Relaxed crystal structures

PdIn2GeTe5 (P63/mmc), relaxed in r2SCAN+rVV10:
{"group": "P6_3/mmc", "cell": {"a": 4.457, "c": 34.64}, "sites": [["Pd", "2a", 0, 0, 0], ["In", "4f", "1/3", "2/3", 0.116], ["Ge", "2c", "1/3", "2/3", 0.25], ["Te", "2d", "1/3", "2/3", 0.75], ["Te", "4e", 0, 0, 0.1534], ["Te", "4f", "1/3", "2/3", 0.0351]]}

PdIn2GeTe5 (P3m1), relaxed in r2SCAN+rVV10:
{"group": "P3m1", "cell": {"a": 4.135, "c": 18.338}, "sites": [["Te", "1a", 0, 0, 0.928], ["Pd", "1b", "1/3", "2/3", 0.0009], ["Te", "1c", "2/3", "1/3", 0.0734], ["Ge", "1a", 0, 0, 0.1862], ["Te", "1b", "1/3", "2/3", 0.2639], ["Te", "1a", 0, 0, 0.445], ["In", "1c", "2/3", "1/3", 0.5255], ["In", "1c", "2/3", "1/3", 0.6765], ["Te", "1b", "1/3", "2/3", 0.7574]]}

PdIn2GeTe5 (P21), relaxed in r2SCAN+rVV10:
{"group": "P2_1", "cell": {"a": 6.293, "b": 6.334, "c": 55.891, "beta": 93.01}, "sites": [["Pd", "2a", 0.5002, -0.025, 0.0297], ["Pd", "2a", -0.0007, 0.5, 0.0269], ["Pd", "2a", 0.0419, -0.0067, 0.0854], ["Pd", "2a", 0.5544, 0.4815, 0.0829], ["Te", "2a", 0.3812, 0.3632, 0.0142], ["Ge", "2a", 0.1284, 0.8641, 0.0144], ["Ge", "2a", 0.6398, 0.6132, 0.0417], ["Te", "2a", 0.8941, 0.1099, 0.0421], ["Ge", "2a", 0.4092, 0.1113, 0.071], ["Te", "2a", 0.1708, 0.6203, 0.0698], ["Te", "2a", 0.657, 0.8645, 0.0999], ["Te", "2a", 0.9332, 0.3633, 0.1018], ["Te", "2a", 0.5365, 0.3528, 0.1312], ["Te", "2a", 0.1713, 0.8883, 0.1311], ["In", "2a", 0.8248, 0.6715, 0.1505], ["Te", "2a", 0.5749, 0.9376, 0.18], ["Te", "2a", 0.1134, 0.3847, 0.1786], ["In", "2a", 0.869, 0.1588, 0.2109], ["In", "2a", 0.3606, 0.6516, 0.2093], ["Te", "2a", 0.6494, 0.4358, 0.2408], ["Te", "2a", 0.1076, 0.8762, 0.2409], ["In", "2a", 0.3924, 0.1548, 0.2677], ["Te", "2a", 0.6792, 0.8842, 0.2907], ["Te", "2a", 0.1251, 0.4262, 0.2904], ["Ge", "2a", 0.9137, 0.1558, 0.3145], ["Te", "2a", 0.6526, 0.3793, 0.3384], ["Te", "2a", 0.1971, 0.9327, 0.3384], ["In", "2a", 0.9352, 0.6562, 0.3611], ["Te", "2a", 0.6679, 0.9273, 0.388], ["Te", "2a", 0.2276, 0.3851, 0.388], ["In", "2a", 0.9617, 0.1562, 0.418], ["In", "2a", 0.4623, 0.6562, 0.4194], ["Te", "2a", 0.7552, 0.4294, 0.4494], ["Te", "2a", 0.1976, 0.883, 0.4494], ["In", "2a", 0.4889, 0.1562, 0.4761], ["Te", "2a", 0.7874, 0.9063, 0.5]]}

PdIn2GeTe5 (P3m1), relaxed in r2SCAN+rVV10:
{"group": "P3m1", "cell": {"a": 4.194, "c": 15.999}, "sites": [["Te", "1a", 0, 0, 0], ["Pd", "1b", "1/3", "2/3", 0.0811], ["Te", "1c", "2/3", "1/3", 0.1674], ["In", "1a", 0, 0, 0.2924], ["Te", "1b", "1/3", "2/3", 0.4055], ["Ge", "1c", "2/3", "1/3", 0.5162], ["Te", "1a", 0, 0, 0.6183], ["In", "1b", "1/3", "2/3", 0.7441], ["Te", "1c", "2/3", "1/3", 0.8424]]}

PdIn2GeTe5 (P-3m1), relaxed in r2SCAN+rVV10:
{"group": "P-3m1", "cell": {"a": 4.171, "c": 142.274}, "sites": [["Pd", "2c", 0, 0, 0.0176], ["Pd", "2c", 0, 0, 0.0527], ["Pd", "2c", 0, 0, 0.0877], ["Pd", "2c", 0, 0, 0.1228], ["Te", "2d", "1/3", "2/3", 0.0084], ["Te", "2d", "1/3", "2/3", 0.0435], ["Te", "2d", "1/3", "2/3", 0.0785], ["Te", "2d", "1/3", "2/3", 0.1135], ["Te", "2d", "2/3", "1/3", 0.0268], ["Te", "2d", "2/3", "1/3", 0.0619], ["Te", "2d", "2/3", "1/3", 0.0969], ["Te", "2d", "2/3", "1/3", 0.1322], ["Ge", "2d", "1/3", "2/3", 0.1462], ["Te", "2c", 0, 0, 0.1565], ["Ge", "2d", "2/3", "1/3", 0.1715], ["Te", "2d", "1/3", "2/3", 0.1816], ["Ge", "2c", 0, 0, 0.1971], ["Te", "2d", "2/3", "1/3", 0.2071], ["Ge", "2d", "1/3", "2/3", 0.223], ["Te", "2c", 0, 0, 0.2329], ["Te", "2d", "1/3", "2/3", 0.2558], ["In", "2d", "2/3", "1/3", 0.266], ["In", "2d", "2/3", "1/3", 0.2855], ["Te", "2d", "1/3", "2/3", 0.2957], ["Te", "2d", "2/3", "1/3", 0.3198], ["In", "2d", "1/3", "2/3", 0.33], ["In", "2d", "1/3", "2/3", 0.3495], ["Te", "2d", "2/3", "1/3", 0.3598], ["Te", "2d", "1/3", "2/3", 0.3839], ["In", "2d", "2/3", "1/3", 0.3941], ["In", "2d", "2/3", "1/3", 0.4136], ["Te", "2d", "1/3", "2/3", 0.4238], ["Te", "2d", "2/3", "1/3", 0.448], ["In", "2d", "1/3", "2/3", 0.4582], ["In", "2d", "1/3", "2/3", 0.4777], ["Te", "2d", "2/3", "1/3", 0.4879]]}

PdIn2GeTe5 (P1), relaxed in r2SCAN+rVV10:
{"group": "P1", "cell": {"a": 7.337, "b": 7.335, "c": 34.417, "alpha": 91.78, "beta": 85.97, "gamma": 118.59}, "sites": [["Te", "1a", 0.975, 0, 0], ["Te", "1a", 0.3075, 0.6668, 0], ["Te", "1a", 0.6429, 0.3345, 0.0003], ["In", "1a", 0.639, 0.6891, 0.0525], ["In", "1a", 0.9814, 0.3467, 0.0521], ["Te", "1a", 0.5731, -0.0123, 0.1099], ["Te", "1a", 0.8653, 0.5944, 0.118], ["Te", "1a", 0.2566, 0.2967, 0.1091], ["In", "1a", 0.8972, 0.9709, 0.1461], ["In", "1a", 1.2377, 0.6368, 0.1447], ["Te", "1a", 0.8541, 0.0167, 0.2273], ["Te", "1a", 1.1507, 0.599, 0.2261], ["Te", "1a", 0.5456, 0.3014, 0.2099], ["In", "1a", 1.2091, -0.0056, 0.2492], ["In", "1a", 0.5234, 0.6222, 0.2489], ["Te", "1a", 1.134, 0.9154, 0.3306], ["Te", "1a", 0.5459, 0.6179, 0.3308], ["Te", "1a", 0.8379, 0.3175, 0.3205], ["In", "1a", 0.5173, -0.024, 0.3555], ["In", "1a", 1.1509, 0.2925, 0.3544], ["Te", "1a", 0.4128, 0.9184, 0.4369], ["Te", "1a", 0.817, 0.6238, 0.4259], ["Te", "1a", 1.1176, 0.3305, 0.4358], ["In", "1a", 0.7845, 0.9451, 0.4614], ["In", "1a", 0.4667, 0.3098, 0.4609], ["Te", "1a", 0.8025, 0.0185, 0.5426], ["Te", "1a", 1.1055, 0.6209, 0.5312], ["Te", "1a", 0.389, 0.3164, 0.5429], ["In", "1a", 0.4024, 0.9574, 0.5668], ["In", "1a", 0.7689, 0.6367, 0.5661], ["Te", "1a", 0.4499, 0.0295, 0.647], ["Te", "1a", 0.7827, 0.6977, 0.6471], ["Te", "1a", 1.1207, 0.3671, 0.6424], ["Ge", "1a", 1.1231, 0.0681, 0.6886], ["Ge", "1a", 0.4235, 0.6841, 0.6857], ["Ge", "1a", 0.8079, 0.3857, 0.6887], ["Te", "1a", 0.7393, 0.0172, 0.7444], ["Te", "1a", 1.0709, 0.6814, 0.7444], ["Te", "1a", 0.4036, 0.3493, 0.7444], ["Ge", "1a", 0.4203, 0.0442, 0.7888], ["Ge", "1a", 0.749, 0.7102, 0.7883], ["Ge", "1a", 1.0727, 0.3653, 0.7878], ["Te", "1a", 1.0227, -0.0026, 0.8429], ["Te", "1a", 0.3541, 0.6645, 0.8431], ["Te", "1a", 0.689, 0.3314, 0.8422], ["Pd", "1a", 0.685, 0.008, 0.8798], ["Pd", "1a", 1.0227, 0.6777, 0.8806], ["Pd", "1a", 0.3543, 0.3402, 0.8801], ["Te", "1a", 0.3427, 0.01, 0.9222], ["Te", "1a", 0.6726, 0.6726, 0.9205], ["Te", "1a", 1.0049, 0.3397, 0.9205], ["Pd", "1a", 0.6648, 0.006, 0.963], ["Pd", "1a", 0.979, 0.6592, 0.9634], ["Pd", "1a", 0.3262, 0.3446, 0.963]]}

PdIn2GeTe5 (P21), relaxed in r2SCAN+rVV10:
{"group": "P2_1", "cell": {"a": 6.413, "b": 6.419, "c": 55.24, "beta": 93.38}, "sites": [["Pd", "2a", 0.5337, -0.0265, 0.0302], ["Pd", "2a", -0.0029, 0.473, 0.0302], ["Te", "2a", 0.3834, 0.3589, 0.015], ["Te", "2a", 0.1324, 0.859, 0.0149], ["Ge", "2a", 0.6521, 0.6085, 0.0434], ["Ge", "2a", 0.8929, 0.1076, 0.0434], ["Pd", "2a", 0.0366, -0.0017, 0.0872], ["Pd", "2a", 0.5545, 0.4985, 0.0871], ["Te", "2a", 0.4061, 0.1316, 0.0711], ["Te", "2a", 0.1711, 0.6335, 0.0708], ["Te", "2a", 0.6622, 0.8811, 0.1021], ["Te", "2a", 0.9442, 0.3814, 0.1015], ["Te", "2a", 0.5029, 0.4028, 0.1369], ["Te", "2a", 0.1358, 0.8998, 0.1373], ["Ge", "2a", 0.5417, -0.0086, 0.1501], ["Ge", "2a", 0.1043, 0.4835, 0.1482], ["Te", "2a", 0.331, 0.1799, 0.1976], ["Te", "2a", 0.8329, 0.6769, 0.1965], ["In", "2a", 0.6185, 0.4127, 0.2258], ["In", "2a", 0.1118, 0.9063, 0.2257], ["Te", "2a", 0.3578, 0.6388, 0.2585], ["Te", "2a", 0.9036, 0.1845, 0.2585], ["In", "2a", 0.6387, 0.9155, 0.2817], ["Te", "2a", 0.3809, 0.1853, 0.308], ["Te", "2a", 0.9241, 0.6447, 0.3079], ["In", "2a", 0.6689, 0.4152, 0.3392], ["In", "2a", 0.1681, 0.9145, 0.339], ["Te", "2a", 0.4556, 0.6896, 0.3694], ["Te", "2a", 0.9116, 0.1399, 0.3694], ["In", "2a", 0.1974, 0.4145, 0.3962], ["Te", "2a", 0.4614, 0.1304, 0.4191], ["Te", "2a", 0.9562, 0.6986, 0.4191], ["In", "2a", 0.7211, 0.4145, 0.4432], ["Te", "2a", 0.4601, 0.6891, 0.4694], ["Te", "2a", 0.0088, 0.1399, 0.4694], ["In", "2a", 0.7501, 0.9145, 0.5]]}

PdIn2GeTe5 (P31m), relaxed in r2SCAN+rVV10:
{"group": "P31m", "cell": {"a": 7.188, "c": 37.505}, "sites": [["Te", "3c", 0.6655, 0, 0], ["Pd", "3c", 0.332, 0, 0.0286], ["Pd", "3c", 0.6653, 0, 0.0714], ["Te", "3c", 0.332, 0, 0.1002], ["Te", "3c", 0.6537, 0, 0.1889], ["Ge", "1a", 0, 0, 0.2074], ["In", "2b", "1/3", "2/3", 0.2394], ["Ge", "1a", 0, 0, 0.2715], ["Te", "3c", 0.3459, 0, 0.29], ["Te", "3c", 0.6541, 0, 0.3802], ["Ge", "1a", 0, 0, 0.3987], ["In", "2b", "1/3", "2/3", 0.4307], ["Ge", "1a", 0, 0, 0.4629], ["Te", "3c", 0.346, 0, 0.4813], ["Te", "3c", 0.6542, 0, 0.5717], ["Ge", "1a", 0, 0, 0.5903], ["In", "2b", "1/3", "2/3", 0.6222], ["Ge", "1a", 0, 0, 0.6545], ["Te", "3c", 0.3466, 0, 0.6728], ["Te", "1a", 0, 0, 0.7647], ["Te", "2b", "1/3", "2/3", 0.765], ["In", "3c", 0.6668, 0, 0.804], ["In", "3c", 0.6673, 0, 0.8779], ["Te", "1a", 0, 0, 0.9176], ["Te", "2b", "1/3", "2/3", 0.9173]]}

PdIn2GeTe5 (P21/m), relaxed in r2SCAN+rVV10:
{"group": "P2_1/m", "cell": {"a": 6.937, "b": 4.205, "c": 18.652, "beta": 94.18}, "sites": [["Pd", "2e", 0.2376, 0.25, 0.294], ["In", "2e", 0.2298, 0.25, 0.8228], ["In", "2e", 0.3512, 0.25, 0.4338], ["Ge", "2e", 0.2475, 0.25, 0.1607], ["Te", "2e", 0.0032, 0.25, 0.6888], ["Te", "2e", 0.518, 0.25, 0.6986], ["Te", "2e", 0.5832, 0.25, 0.0981], ["Te", "2e", 0.7607, 0.25, 0.4752], ["Te", "2e", 0.9055, 0.25, 0.9176]]}

In8GeTe14 (P2221), relaxed in r2SCAN+rVV10:
{"group": "P222_1", "cell": {"a": 6.275, "b": 41.937, "c": 6.23}, "sites": [["In", "2c", 0, 0.032, 0.25], ["In", "2c", 0, 0.3129, 0.25], ["In", "2c", 0, 0.6102, 0.25], ["In", "2c", 0, 0.8898, 0.25], ["In", "2d", 0.5, 0.1083, 0.25], ["In", "2d", 0.5, 0.3912, 0.25], ["In", "2d", 0.5, 0.5323, 0.25], ["In", "2d", 0.5, 0.813, 0.25], ["Ge", "2c", 0, 0.7502, 0.25], ["Te", "2a", 0.2914, 0, 0], ["Te", "2b", 0.7892, 0.5, 0], ["Te", "4e", 0.221, 0.4318, 0.0257], ["Te", "4e", 0.2234, 0.2176, 0.4751], ["Te", "4e", 0.2277, 0.1506, 0.0308], ["Te", "4e", 0.2735, 0.2821, 0.9733], ["Te", "4e", 0.2739, 0.068, 0.5304], ["Te", "4e", 0.28, 0.3492, 0.5236]]}

Pd4Ge3Te5 (R3), relaxed in r2SCAN+rVV10:
{"group": "R3", "cell": {"a": 9.105, "c": 10.895}, "sites": [["Pd", "3a", 0, 0, 0], ["Pd", "9b", 0.0005, 0.5151, 0.9804], ["Ge", "9b", 0.0887, 0.673, 0.7752], ["Te", "3a", 0, 0, 0.342], ["Te", "3a", 0, 0, 0.6062], ["Te", "9b", 0.0026, 0.2503, 0.8615]]}
